Relaxed structures from a DFT study of HfCp2Cl2 adsorbed on Ru(0001), with a full layer of H in fcc hollows

They can include metastable forms and reference structures, such as a clean host or a free molecule. Learned potentials proposed many of the starting structures, and made any amorphous part.

A slab (C10Cl2H26HfRu64), relaxed in r2SCAN+rVV10 with the first 32 atoms held:
103
Lattice="10.788 0 0 -5.394 9.3427 0 0 0 28" pbc="T T F"
Ru 0 1.557 5
Ru 2.697 1.557 5
Ru 5.394 1.557 5
Ru 8.091 1.557 5
Ru -1.349 3.893 5
Ru 1.349 3.893 5
Ru 4.045 3.893 5
Ru 6.743 3.893 5
Ru -2.697 6.229 5
Ru 0 6.229 5
Ru 2.697 6.229 5
Ru 5.394 6.229 5
Ru -4.045 8.564 5
Ru -1.349 8.564 5
Ru 1.349 8.564 5
Ru 4.045 8.564 5
Ru 1.349 0.779 7.126
Ru 4.045 0.779 7.126
Ru 6.743 0.779 7.126
Ru 9.44 0.779 7.126
Ru 0 3.114 7.126
Ru 2.697 3.114 7.126
Ru 5.394 3.114 7.126
Ru 8.091 3.114 7.126
Ru -1.349 5.45 7.126
Ru 1.349 5.45 7.126
Ru 4.045 5.45 7.126
Ru 6.743 5.45 7.126
Ru -2.697 7.786 7.126
Ru 0 7.786 7.126
Ru 2.697 7.786 7.126
Ru 5.394 7.786 7.126
Ru 0.006 1.554 9.236
Ru 2.701 1.554 9.235
Ru 5.399 1.556 9.231
Ru 8.096 1.555 9.231
Ru -1.344 3.89 9.231
Ru 1.353 3.891 9.233
Ru 4.051 3.89 9.231
Ru 6.747 3.89 9.233
Ru -2.692 6.226 9.23
Ru 0.005 6.225 9.231
Ru 2.702 6.226 9.233
Ru 5.399 6.225 9.229
Ru -4.041 8.563 9.235
Ru -1.343 8.562 9.23
Ru 1.354 8.562 9.232
Ru 4.05 8.562 9.232
Ru 1.357 0.775 11.341
Ru 4.051 0.773 11.335
Ru 6.752 0.776 11.337
Ru 9.447 0.775 11.339
Ru 0.008 3.11 11.338
Ru 2.703 3.111 11.337
Ru 5.402 3.111 11.338
Ru 8.1 3.108 11.338
Ru -1.34 5.444 11.337
Ru 1.356 5.446 11.338
Ru 4.054 5.445 11.337
Ru 6.749 5.443 11.335
Ru -2.689 7.785 11.336
Ru 0.009 7.782 11.336
Ru 2.704 7.782 11.338
Ru 5.399 7.784 11.335
H -1.334 2.326 12.377
H 4.051 2.332 12.368
H 6.751 2.329 12.375
H 1.359 2.359 12.365
H -2.684 4.666 12.372
H 0.006 4.668 12.376
H 2.708 4.667 12.374
H 5.406 4.667 12.377
H -4.034 7.011 12.356
H -1.34 6.998 12.366
H 1.358 7.004 12.375
H 4.054 7 12.371
H -2.667 9.319 12.372
H 0.016 9.334 12.366
H 2.705 9.337 12.376
H 5.381 9.322 12.367
H 4.081 0.97 14.338
H -2.871 6.36 14.442
H 5.571 7.66 14.419
H -0.731 7.714 14.638
Cl 1.193 1 14.991
C 4.276 0.468 15.273
C -3.468 6.611 15.306
C 6.071 7.269 15.292
C -0.839 8.438 15.433
Hf -3.082 8.786 16.46
C 4.228 1.064 16.554
C 5.623 7.396 16.623
C -3.158 6.299 16.657
H 3.983 2.093 16.766
C -0.691 8.186 16.825
H 4.728 7.904 16.947
H -2.288 5.762 16.999
H -0.442 7.239 17.277
C 4.512 0.062 17.51
C 6.581 6.782 17.466
Cl 1.561 0.403 18.523
H 6.534 6.732 18.542
H 4.53 0.197 18.579

A slab (C10Cl2H26HfRu64), relaxed in r2SCAN+rVV10 with the first 32 atoms held:
103
Lattice="10.788 0 0 -5.394 9.3427 0 0 0 28" pbc="T T F"
Ru 0 1.557 5
Ru 2.697 1.557 5
Ru 5.394 1.557 5
Ru 8.091 1.557 5
Ru -1.349 3.893 5
Ru 1.349 3.893 5
Ru 4.045 3.893 5
Ru 6.743 3.893 5
Ru -2.697 6.229 5
Ru 0 6.229 5
Ru 2.697 6.229 5
Ru 5.394 6.229 5
Ru -4.045 8.564 5
Ru -1.349 8.564 5
Ru 1.349 8.564 5
Ru 4.045 8.564 5
Ru 1.349 0.779 7.126
Ru 4.045 0.779 7.126
Ru 6.743 0.779 7.126
Ru 9.44 0.779 7.126
Ru 0 3.114 7.126
Ru 2.697 3.114 7.126
Ru 5.394 3.114 7.126
Ru 8.091 3.114 7.126
Ru -1.349 5.45 7.126
Ru 1.349 5.45 7.126
Ru 4.045 5.45 7.126
Ru 6.743 5.45 7.126
Ru -2.697 7.786 7.126
Ru 0 7.786 7.126
Ru 2.697 7.786 7.126
Ru 5.394 7.786 7.126
Ru 0.006 1.554 9.234
Ru 2.701 1.554 9.237
Ru 5.399 1.555 9.23
Ru 8.096 1.555 9.23
Ru -1.344 3.89 9.231
Ru 1.354 3.89 9.232
Ru 4.051 3.889 9.231
Ru 6.747 3.89 9.233
Ru -2.692 6.225 9.231
Ru 0.005 6.226 9.233
Ru 2.702 6.226 9.232
Ru 5.4 6.225 9.231
Ru -4.04 8.562 9.235
Ru -1.343 8.562 9.233
Ru 1.353 8.562 9.231
Ru 4.051 8.561 9.231
Ru 1.356 0.773 11.341
Ru 4.053 0.774 11.338
Ru 6.747 0.776 11.336
Ru 9.451 0.773 11.337
Ru 0.01 3.11 11.335
Ru 2.705 3.111 11.339
Ru 5.4 3.11 11.338
Ru 8.098 3.112 11.336
Ru -1.342 5.446 11.337
Ru 1.357 5.445 11.338
Ru 4.053 5.444 11.337
Ru 6.752 5.445 11.338
Ru -2.688 7.782 11.337
Ru 0.008 7.782 11.338
Ru 2.704 7.779 11.334
Ru 5.402 7.783 11.336
H 8.096 0.004 12.36
H -1.338 2.323 12.361
H 4.049 2.328 12.376
H 6.752 2.328 12.373
H 1.36 2.352 12.367
H -2.687 4.663 12.378
H 0.01 4.668 12.371
H 2.709 4.667 12.376
H 5.405 4.668 12.374
H -4.034 7.006 12.369
H -1.337 7.001 12.374
H 1.361 7.001 12.375
H 4.054 6.997 12.365
H -2.664 9.324 12.362
H 0.014 9.338 12.376
H 5.379 9.326 12.375
H -0.106 2.846 14.34
H 5.618 7.488 14.445
H 3.147 8.525 14.449
H 8.278 1.695 14.629
Cl 1.698 0.61 15.015
C -0.63 2.697 15.271
C 4.999 7.643 15.315
C 3.708 8.217 15.319
C 8.906 2.066 15.426
Hf -0.226 0.53 16.474
C -0.142 3.037 16.554
C 5.368 7.376 16.649
C 3.263 8.272 16.668
C 8.606 2.037 16.817
H 0.816 3.482 16.77
H 6.319 6.988 16.98
H 2.302 8.627 17.003
H 7.704 1.651 17.264
C -1.112 2.646 17.505
C 4.287 7.751 17.484
Cl 0.979 0.542 18.544
H -1.025 2.751 18.574
H 4.27 7.686 18.561

A slab (C10Cl2H26HfRu64), relaxed in r2SCAN+rVV10 with the first 32 atoms held:
103
Lattice="10.788 0 0 -5.394 9.3427 0 0 0 28" pbc="T T F"
Ru 0 1.557 5
Ru 2.697 1.557 5
Ru 5.394 1.557 5
Ru 8.091 1.557 5
Ru -1.349 3.893 5
Ru 1.349 3.893 5
Ru 4.045 3.893 5
Ru 6.743 3.893 5
Ru -2.697 6.229 5
Ru 0 6.229 5
Ru 2.697 6.229 5
Ru 5.394 6.229 5
Ru -4.045 8.564 5
Ru -1.349 8.564 5
Ru 1.349 8.564 5
Ru 4.045 8.564 5
Ru 1.349 0.779 7.126
Ru 4.045 0.779 7.126
Ru 6.743 0.779 7.126
Ru 9.44 0.779 7.126
Ru 0 3.114 7.126
Ru 2.697 3.114 7.126
Ru 5.394 3.114 7.126
Ru 8.091 3.114 7.126
Ru -1.349 5.45 7.126
Ru 1.349 5.45 7.126
Ru 4.045 5.45 7.126
Ru 6.743 5.45 7.126
Ru -2.697 7.786 7.126
Ru 0 7.786 7.126
Ru 2.697 7.786 7.126
Ru 5.394 7.786 7.126
Ru 0.005 1.555 9.231
Ru 2.703 1.554 9.236
Ru 5.398 1.554 9.236
Ru 8.096 1.555 9.231
Ru -1.344 3.89 9.233
Ru 1.353 3.89 9.232
Ru 4.051 3.891 9.233
Ru 6.748 3.889 9.232
Ru -2.692 6.225 9.229
Ru 0.005 6.224 9.229
Ru 2.702 6.226 9.233
Ru 5.399 6.225 9.23
Ru -4.041 8.561 9.23
Ru -1.343 8.563 9.235
Ru 1.355 8.562 9.231
Ru 4.05 8.562 9.232
Ru 1.357 0.774 11.335
Ru 4.054 0.776 11.342
Ru 6.751 0.774 11.338
Ru 9.445 0.776 11.337
Ru 0.007 3.111 11.338
Ru 2.706 3.11 11.338
Ru 5.402 3.109 11.339
Ru 8.098 3.108 11.338
Ru -1.339 5.443 11.335
Ru 1.355 5.445 11.337
Ru 4.054 5.446 11.338
Ru 6.749 5.444 11.337
Ru -2.69 7.784 11.335
Ru 0.011 7.783 11.334
Ru 2.705 7.782 11.338
Ru 5.4 7.781 11.337
H -1.337 2.329 12.376
H 1.362 2.332 12.37
H 6.747 2.327 12.377
H 4.055 2.357 12.369
H -2.691 4.667 12.371
H 0.01 4.665 12.378
H 2.708 4.667 12.373
H 5.408 4.668 12.376
H -4.037 7.002 12.37
H -1.337 7.013 12.355
H 1.359 7.002 12.371
H 4.057 7.004 12.375
H -2.705 9.319 12.367
H 0.033 9.317 12.367
H 2.71 9.336 12.375
H 5.397 9.33 12.366
H 1.39 0.855 14.275
H -2.667 6.431 14.343
H -0.18 7.425 14.514
H 5.955 7.722 14.877
Cl 4.317 0.823 14.979
C -2.098 6.569 15.249
C 1.189 0.476 15.266
C -0.776 7.066 15.339
C -4.619 8.511 15.584
C 1.359 1.196 16.473
Hf -2.302 8.721 16.476
H 1.721 2.21 16.559
C -2.526 6.238 16.561
C -0.403 7.082 16.697
H 7.31 5.804 16.824
C -4.715 8.421 17.001
H 0.524 7.461 17.098
C 1.02 0.338 17.54
C -1.484 6.561 17.453
H 5.759 7.557 17.566
Cl 3.982 0.234 18.529
H -1.51 6.46 18.527
H 1.069 0.583 18.588

A slab (C10Cl2H26HfRu64), relaxed in rev-vdW-DF2 with the first 32 atoms held:
103
Lattice="10.8452 0 0 -5.4226 9.3922 0 0 0 28.1484" pbc="T T F"
Ru 0 1.565 5.027
Ru 2.711 1.565 5.027
Ru 5.423 1.565 5.027
Ru 8.134 1.565 5.027
Ru -1.356 3.914 5.027
Ru 1.356 3.914 5.027
Ru 4.066 3.914 5.027
Ru 6.779 3.914 5.027
Ru -2.711 6.262 5.027
Ru 0 6.262 5.027
Ru 2.711 6.262 5.027
Ru 5.423 6.262 5.027
Ru -4.066 8.609 5.027
Ru -1.356 8.609 5.027
Ru 1.356 8.609 5.027
Ru 4.066 8.609 5.027
Ru 1.356 0.783 7.164
Ru 4.066 0.783 7.164
Ru 6.779 0.783 7.164
Ru 9.49 0.783 7.164
Ru 0 3.131 7.164
Ru 2.711 3.131 7.164
Ru 5.423 3.131 7.164
Ru 8.134 3.131 7.164
Ru -1.356 5.479 7.164
Ru 1.356 5.479 7.164
Ru 4.066 5.479 7.164
Ru 6.779 5.479 7.164
Ru -2.711 7.827 7.164
Ru 0 7.827 7.164
Ru 2.711 7.827 7.164
Ru 5.423 7.827 7.164
Ru 0.006 1.562 9.284
Ru 2.715 1.562 9.283
Ru 5.428 1.564 9.28
Ru 8.139 1.563 9.28
Ru -1.351 3.91 9.279
Ru 1.361 3.911 9.282
Ru 4.072 3.91 9.28
Ru 6.783 3.91 9.282
Ru -2.707 6.258 9.278
Ru 0.005 6.258 9.279
Ru 2.717 6.259 9.281
Ru 5.428 6.258 9.278
Ru -4.062 8.608 9.281
Ru -1.35 8.607 9.278
Ru 1.361 8.607 9.28
Ru 4.071 8.607 9.28
Ru 1.363 0.779 11.399
Ru 4.072 0.778 11.393
Ru 6.786 0.78 11.396
Ru 9.496 0.779 11.397
Ru 0.008 3.126 11.397
Ru 2.717 3.127 11.396
Ru 5.429 3.128 11.397
Ru 8.142 3.126 11.397
Ru -1.348 5.473 11.395
Ru 1.363 5.475 11.397
Ru 4.075 5.474 11.396
Ru 6.784 5.473 11.394
Ru -2.704 7.826 11.393
Ru 0.008 7.823 11.393
Ru 2.718 7.824 11.397
Ru 5.428 7.826 11.393
H -1.343 2.34 12.444
H 4.072 2.341 12.44
H 6.787 2.342 12.443
H 1.366 2.364 12.437
H -2.7 4.691 12.441
H 0.006 4.693 12.443
H 2.721 4.692 12.442
H 5.434 4.693 12.445
H -4.055 7.047 12.427
H -1.349 7.036 12.433
H 1.364 7.042 12.443
H 4.076 7.039 12.438
H -2.686 9.373 12.44
H 0.013 9.385 12.434
H 2.719 9.387 12.443
H 5.415 9.376 12.437
H 4.114 0.91 14.494
H 5.565 7.767 14.464
H -3.025 6.3 14.633
H -0.898 7.647 14.679
Cl 1.227 1.035 15.124
C 4.283 0.354 15.412
C 6 7.367 15.377
C -3.645 6.62 15.467
C -0.952 8.346 15.511
Hf -3.161 8.8 16.588
C 4.287 0.898 16.721
C 5.496 7.559 16.687
C -3.42 6.325 16.846
C -0.805 8.024 16.894
H 4.114 1.939 16.981
H 4.615 8.138 16.956
H -2.602 5.733 17.246
H -0.611 7.037 17.305
C 6.369 6.899 17.592
C -0.909 9.227 17.635
Cl 1.591 0.402 18.671
H 6.265 6.877 18.673
H -0.871 9.316 18.716

A slab (C10Cl2H26HfRu64), relaxed in vdW-DF2 with the first 32 atoms held:
103
Lattice="11.1785 0 0 -5.5893 9.6809 0 0 0 29.0136" pbc="T T F"
Ru 0 1.613 5.181
Ru 2.795 1.613 5.181
Ru 5.589 1.613 5.181
Ru 8.384 1.613 5.181
Ru -1.398 4.034 5.181
Ru 1.398 4.034 5.181
Ru 4.191 4.034 5.181
Ru 6.987 4.034 5.181
Ru -2.795 6.455 5.181
Ru 0 6.455 5.181
Ru 2.795 6.455 5.181
Ru 5.589 6.455 5.181
Ru -4.191 8.874 5.181
Ru -1.398 8.874 5.181
Ru 1.398 8.874 5.181
Ru 4.191 8.874 5.181
Ru 1.398 0.807 7.384
Ru 4.191 0.807 7.384
Ru 6.987 0.807 7.384
Ru 9.782 0.807 7.384
Ru 0 3.227 7.384
Ru 2.795 3.227 7.384
Ru 5.589 3.227 7.384
Ru 8.384 3.227 7.384
Ru -1.398 5.647 7.384
Ru 1.398 5.647 7.384
Ru 4.191 5.647 7.384
Ru 6.987 5.647 7.384
Ru -2.795 8.068 7.384
Ru 0 8.068 7.384
Ru 2.795 8.068 7.384
Ru 5.589 8.068 7.384
Ru 0.006 1.611 9.569
Ru 2.8 1.61 9.568
Ru 5.595 1.611 9.566
Ru 8.39 1.611 9.566
Ru -1.392 4.03 9.565
Ru 1.403 4.031 9.568
Ru 4.198 4.03 9.565
Ru 6.992 4.03 9.568
Ru -2.789 6.45 9.564
Ru 0.006 6.45 9.565
Ru 5.595 6.449 9.563
Ru 2.8 6.45 9.567
Ru -4.186 8.872 9.565
Ru -1.391 8.871 9.564
Ru 1.403 8.871 9.565
Ru 4.197 8.871 9.566
Ru 1.404 0.803 11.747
Ru 4.197 0.803 11.746
Ru 6.994 0.803 11.748
Ru 9.787 0.803 11.748
Ru 0.006 3.223 11.749
Ru 2.801 3.223 11.749
Ru 5.595 3.224 11.749
Ru 8.393 3.222 11.748
Ru -1.391 5.64 11.746
Ru 1.404 5.643 11.749
Ru 4.199 5.641 11.747
Ru 6.993 5.643 11.746
Ru -2.79 8.066 11.743
Ru 0.01 8.064 11.743
Ru 2.8 8.064 11.748
Ru 5.595 8.066 11.741
H -1.388 2.414 12.773
H 1.404 2.432 12.765
H 4.196 2.411 12.773
H 6.993 2.416 12.77
H -2.788 4.84 12.773
H 0.004 4.84 12.772
H 2.801 4.838 12.771
H 5.598 4.839 12.773
H -4.181 7.261 12.763
H -1.394 7.253 12.756
H 1.404 7.258 12.772
H 4.197 7.258 12.763
H -2.773 9.666 12.766
H 0.006 9.677 12.767
H 2.8 9.676 12.772
H 5.581 9.666 12.761
H 5.561 7.774 14.897
H -1.375 7.703 15.004
H 4.077 0.707 15.103
H -3.501 6.168 15.312
Cl 1.099 0.884 15.639
C 4.205 0.049 15.947
C 5.902 7.411 15.852
C -1.34 8.308 15.896
C 7.034 6.582 16.073
C 5.319 7.717 17.114
Hf -3.53 8.845 17.109
C -1.179 7.829 17.234
C 4.302 0.447 17.305
H 4.466 8.355 17.279
C 7.143 6.362 17.484
H -1.073 6.797 17.527
H 4.256 1.459 17.676
H -3.3 5.745 17.976
C 6.074 7.051 18.118
C -1.148 8.952 18.1
Cl 1.519 0.215 19.243
H 5.892 7.095 19.178
H -1.06 8.924 19.174
